Relaxed structures: F-43m InSb(100) on P-4m2 HgCdTe2(001) [zincblende (100)]

2 cells of InSb(100) on 2 of HgCdTe2(001), with [001] along [110]; the film is strained by −0.1% and −0.1% in the plane and +0.3% along its normal. The learned potential PET-MAD placed the film on the substrate, for up to three pairs of terminations. DFT then relaxed up to 6 Å on each side of the interface, with the rest of the substrate held and the rest of the film rigid, and the same atoms of each slab alone.

The interface (8 Cd, 8 Hg, 14 In, 14 Sb and 16 Te atoms), relaxed in r2SCAN+rVV10:
60
Lattice="4.6089 4.6089 0 -4.6089 4.6089 0 0 0 60.48" pbc="T T F"
Hg 0.001 0.001 7.224
Te -0.002 2.632 7.342
Te 0.002 6.585 7.331
Cd -2.3 6.905 9.033
Cd 2.303 6.905 9.035
Te -2.317 4.601 10.667
Te 2.315 4.601 10.668
Hg 0 0 12.314
Hg 0 4.609 12.314
Te 0 2.304 13.96
Te 0 6.913 13.96
Cd -2.305 2.304 15.592
Cd 2.305 2.304 15.592
Te -2.304 4.609 17.224
Te 2.304 4.609 17.224
Hg 0 0 18.869
Hg 0 4.609 18.869
Te 0 2.304 20.515
Te 0 6.913 20.515
Cd -2.305 2.304 22.147
Cd 2.305 2.304 22.147
Te -2.304 4.609 23.779
Te 2.304 4.609 23.779
Hg 0 0 25.425
Hg 0 4.609 25.425
Te -0.004 2.309 27.061
Te -0.004 6.908 27.06
Cd 2.3 2.302 28.686
Cd 2.3 6.911 28.686
Te -2.286 4.606 30.32
Te 2.27 4.607 30.319
In 4.6 4.607 31.952
Hg -0.008 4.608 32.206
Sb -0.011 2.262 33.582
Sb -0.011 6.953 33.583
In 2.293 2.301 35.207
In 2.294 6.91 35.207
Sb -2.305 4.606 36.836
Sb 2.284 4.606 36.836
In -0.01 4.606 38.464
In 4.598 4.606 38.464
Sb -0.01 2.302 40.1
Sb -0.01 6.91 40.1
In 2.294 2.302 41.736
In 2.294 6.91 41.736
Sb -2.315 4.606 43.372
Sb 2.294 4.606 43.372
In -0.01 4.606 45.008
In 4.598 4.606 45.008
Sb -0.01 2.302 46.644
Sb -0.01 6.91 46.644
In 2.294 2.302 48.28
In 2.294 6.91 48.28
Sb -2.313 4.622 49.9
Sb 2.297 4.593 49.9
In -0.006 4.6 51.563
In 4.601 4.606 51.563
In 2.302 2.301 53.224
Sb -0.388 2.3 53.267
Sb 0.383 6.908 53.257

The strained slab of F-43m InSb(100) alone (14 In and 14 Sb atoms), relaxed in r2SCAN+rVV10:
28
Lattice="4.6089 4.6089 0 -4.6089 4.6089 0 0 0 33.6" pbc="T T F"
In 4.597 4.609 6.768
Sb -0.014 2.687 6.881
Sb -0.013 6.531 6.879
In 2.291 2.302 8.614
In 2.29 6.911 8.614
Sb -2.325 4.606 10.27
Sb 2.3 4.606 10.27
In -0.012 4.605 11.892
In 4.597 4.605 11.892
Sb -0.012 2.3 13.528
Sb -0.012 6.909 13.528
In 2.292 2.3 15.165
In 2.292 6.909 15.165
Sb -2.317 4.605 16.8
Sb 2.292 4.605 16.8
In -0.012 4.605 18.437
In 4.597 4.605 18.437
Sb -0.012 2.3 20.073
Sb -0.012 6.909 20.073
In 2.292 2.3 21.709
In 2.292 6.909 21.709
Sb -2.315 4.621 23.329
Sb 2.296 4.591 23.328
In -0.008 4.599 24.991
In 4.599 4.605 24.991
Sb -0.39 2.298 26.695
In 2.3 2.3 26.652
Sb 0.381 6.907 26.685

The interface (8 Cd, 8 Hg, 14 In, 14 Sb and 16 Te atoms), relaxed in r2SCAN+rVV10:
60
Lattice="4.6089 4.6089 0 -4.6089 4.6089 0 0 0 61.44" pbc="T T F"
Hg 0.001 0.001 6.631
Te -0.002 2.632 6.75
Te 0.002 6.585 6.739
Cd -2.3 6.905 8.44
Cd 2.303 6.905 8.443
Te -2.317 4.601 10.074
Te 2.315 4.601 10.075
Hg 0 0 11.722
Hg 0 4.609 11.722
Te 0 2.304 13.368
Te 0 6.913 13.368
Cd -2.305 2.304 14.999
Cd 2.305 2.304 14.999
Te -2.304 4.609 16.631
Te 2.304 4.609 16.631
Hg 0 0 18.277
Hg 0 4.609 18.277
Te 0 2.304 19.923
Te 0 6.913 19.923
Cd -2.305 2.304 21.555
Cd 2.305 2.304 21.555
Te -2.304 4.609 23.186
Te 2.304 4.609 23.186
Hg 0 0 24.832
Hg 0 4.609 24.832
Te -0.006 2.312 26.482
Te -0.007 6.912 26.481
Cd -2.312 2.316 28.097
Cd 2.298 2.314 28.098
Te -2.225 4.624 29.752
Te 2.199 4.624 29.751
Sb -0.016 0.078 31.363
Hg -0.012 4.719 31.747
In -0.024 2.408 33.117
In -0.023 7.006 33.147
Sb -2.322 2.396 34.78
Sb 2.274 2.396 34.779
In -2.32 4.701 36.43
In 2.269 4.7 36.429
Sb -0.026 0.09 38.067
Sb -0.026 4.699 38.067
In -0.026 2.395 39.703
In -0.026 7.004 39.703
Sb -2.33 2.395 41.339
Sb 2.279 2.395 41.339
In -2.33 4.699 42.975
In 2.279 4.699 42.975
Sb -0.026 0.09 44.611
Sb -0.026 4.699 44.611
In -0.026 2.395 46.247
In -0.026 7.004 46.247
Sb -2.33 2.395 47.883
Sb 2.279 2.395 47.883
In -2.333 4.678 49.512
In 2.276 4.722 49.507
Sb -0.031 0.109 51.17
Sb -0.024 4.712 51.171
In 0.531 2.413 52.705
In -0.606 7.023 52.693
Sb 2.272 2.319 54.816

The strained slab of F-43m InSb(100) alone (14 In and 14 Sb atoms), relaxed in r2SCAN+rVV10:
28
Lattice="4.6089 4.6089 0 -4.6089 4.6089 0 0 0 38.4" pbc="T T F"
Sb 0.054 0.106 7.343
In -0.051 1.821 9.447
In -0.051 7.607 9.447
Sb -2.352 2.408 11.001
Sb 2.255 2.42 11.002
In -2.329 4.719 12.653
In 2.253 4.719 12.661
Sb -0.039 0.109 14.289
Sb -0.039 4.718 14.289
In -0.039 2.413 15.925
In -0.039 7.022 15.925
Sb -2.343 2.413 17.561
Sb 2.266 2.413 17.561
In -2.343 4.718 19.197
In 2.266 4.718 19.197
Sb -0.039 0.109 20.833
Sb -0.039 4.718 20.833
In -0.039 2.413 22.469
In -0.039 7.022 22.469
Sb -2.343 2.413 24.105
Sb 2.266 2.413 24.105
In -2.346 4.696 25.734
In 2.262 4.74 25.729
Sb -0.044 0.127 27.393
Sb -0.037 4.73 27.393
In 0.518 2.431 28.927
In -0.619 7.041 28.915
Sb 2.259 2.337 31.038
